Relaxed structures from a DFT study of the etch step (*Si)2(*SiH)CF + HF(g) → (*Si)2CHF + *SiHF (HF breaking the C-Si dimer bond; C in place of the reacting Si atom) on Si(100)-(2×1), with one H on each dimer atom

They can include metastable forms, forms that only their symmetry keeps from distorting, and reference structures, such as a clean host or a free molecule. Many lattices were held, and may come from another functional. Learned potentials proposed many of the starting structures, and made any amorphous part.

A slab (1 C, 2 F, 24 H and 55 Si atoms), relaxed in r2SCAN+rVV10 with the first 32 atoms held:
82
Lattice="10.8715 0 0 0 10.8715 0 0 0 25" pbc="T T F"
H 0.806 0.806 6.005
H 6.239 0.804 6
H 1.912 1.912 6.005
H 7.35 1.914 6
H 3.524 3.524 6.005
H 8.957 3.522 6
H 4.63 4.63 6.005
H 10.068 4.632 6
H 0.804 6.239 6
H 6.242 6.242 6.005
H 7.348 7.348 6.005
H 1.914 7.35 6
H 3.522 8.957 6
H 8.959 8.959 6.005
H 4.632 10.068 6
H 10.066 10.066 6.005
Si 0 0 6.928
Si 5.436 0 6.928
Si 2.718 2.718 6.928
Si 8.154 2.718 6.928
Si 0 5.436 6.928
Si 5.436 5.436 6.928
Si 2.718 8.154 6.928
Si 8.154 8.154 6.928
Si 4.077 1.359 8.287
Si 9.513 1.359 8.287
Si 1.359 4.077 8.287
Si 6.795 4.077 8.287
Si 4.077 6.795 8.287
Si 9.513 6.795 8.287
Si 1.359 9.513 8.287
Si 6.795 9.513 8.287
Si 8.134 0.019 9.645
Si 5.475 2.677 9.624
Si 10.837 2.748 9.644
Si 2.689 5.464 9.636
Si 0.013 8.14 9.64
Si 5.404 8.193 9.643
Si 8.188 5.411 9.652
Si 2.743 10.839 9.654
Si 1.339 1.353 10.902
Si 4.089 4.06 10.861
Si 6.805 6.822 10.893
Si 9.509 9.516 10.933
Si 6.799 1.35 11.085
Si 9.528 4.083 11.12
Si 1.347 6.809 11.07
Si 4.071 9.502 11.124
Si 5.447 5.427 12.149
Si 0.003 0.004 12.245
Si 2.73 2.708 12.171
Si 8.148 8.155 12.247
Si 5.436 0.016 12.509
Si 8.141 2.713 12.494
Si 0.048 5.452 12.517
Si 2.7 8.112 12.518
Si 9.625 1.325 13.734
Si 3.98 1.479 13.722
Si 1.642 4.093 13.707
Si 6.682 4.177 13.689
Si 4.063 6.51 13.687
Si 9.438 6.875 13.74
Si 6.83 9.402 13.747
Si 1.285 9.599 13.747
C 3.251 4.914 14.546
Si 4.683 3.494 14.761
Si 0.585 2.306 14.941
Si 7.629 5.929 14.93
Si 5.85 7.548 14.925
Si 8.653 10.378 14.949
Si 2.215 0.537 14.958
Si 10.355 8.676 14.956
F 2.882 5.33 15.904
H 4.84 3.398 16.236
H 2.616 0.172 16.346
H 0.14 2.668 16.312
H 7.983 5.519 16.32
H 5.481 7.935 16.317
H 8.283 10.753 16.345
H 10.726 8.3 16.35
H 2.629 4.071 16.988
F 2.483 3.255 17.424

A slab (1 C, 2 F, 24 H and 55 Si atoms), relaxed in r2SCAN+rVV10 with the first 32 atoms held:
82
Lattice="10.8715 0 0 0 10.8715 0 0 0 25" pbc="T T F"
H 0.806 0.806 6.006
H 6.239 0.804 6
H 1.912 1.912 6.006
H 7.35 1.914 6
H 3.524 3.524 6.006
H 8.957 3.522 6
H 4.63 4.63 6.006
H 10.068 4.632 6
H 0.804 6.239 6
H 6.242 6.242 6.006
H 7.348 7.348 6.006
H 1.914 7.35 6
H 3.522 8.957 6
H 8.959 8.959 6.006
H 4.632 10.068 6
H 10.066 10.066 6.006
Si 0 0 6.928
Si 5.436 0 6.928
Si 2.718 2.718 6.928
Si 8.154 2.718 6.928
Si 0 5.436 6.928
Si 5.436 5.436 6.928
Si 2.718 8.154 6.928
Si 8.154 8.154 6.928
Si 4.077 1.359 8.287
Si 9.513 1.359 8.287
Si 1.359 4.077 8.287
Si 6.795 4.077 8.287
Si 4.077 6.795 8.287
Si 9.513 6.795 8.287
Si 1.359 9.513 8.287
Si 6.795 9.513 8.287
Si 8.135 0.019 9.64
Si 5.476 2.678 9.628
Si 10.866 2.737 9.645
Si 2.687 5.467 9.639
Si 0.009 8.145 9.636
Si 5.417 8.16 9.645
Si 8.162 5.419 9.654
Si 2.735 10.864 9.654
Si 4.089 4.064 10.868
Si 9.506 9.519 10.932
Si 1.381 1.389 10.965
Si 6.765 6.774 10.965
Si 6.807 1.348 11.081
Si 9.528 4.081 11.057
Si 1.338 6.816 11.064
Si 4.072 9.497 11.058
Si 0.002 0.015 12.244
Si 8.139 8.151 12.245
Si 2.785 2.77 12.267
Si 5.383 5.37 12.266
Si 8.195 2.714 12.449
Si 5.441 10.831 12.45
Si 10.859 5.456 12.461
Si 2.697 8.168 12.462
Si 9.628 1.324 13.74
Si 4.034 1.389 13.705
Si 6.764 4.12 13.702
Si 1.549 4.17 13.693
Si 3.984 6.606 13.694
Si 9.424 6.875 13.733
Si 6.832 9.398 13.741
Si 1.277 9.603 13.732
C 2.713 5.441 14.637
Si 2.214 0.536 14.937
Si 0.588 2.327 14.922
Si 7.618 5.938 14.936
Si 5.829 7.566 14.922
Si 10.359 8.666 14.945
Si 8.657 10.371 14.94
Si 5.516 2.639 15.023
F 1.834 6.32 15.348
H 3.267 4.888 15.406
H 6.444 1.712 15.731
F 4.718 3.436 16.186
H 2.591 0.174 16.334
H 0.202 2.657 16.325
H 7.98 5.559 16.334
H 5.496 7.951 16.326
H 10.725 8.302 16.343
H 8.291 10.737 16.339
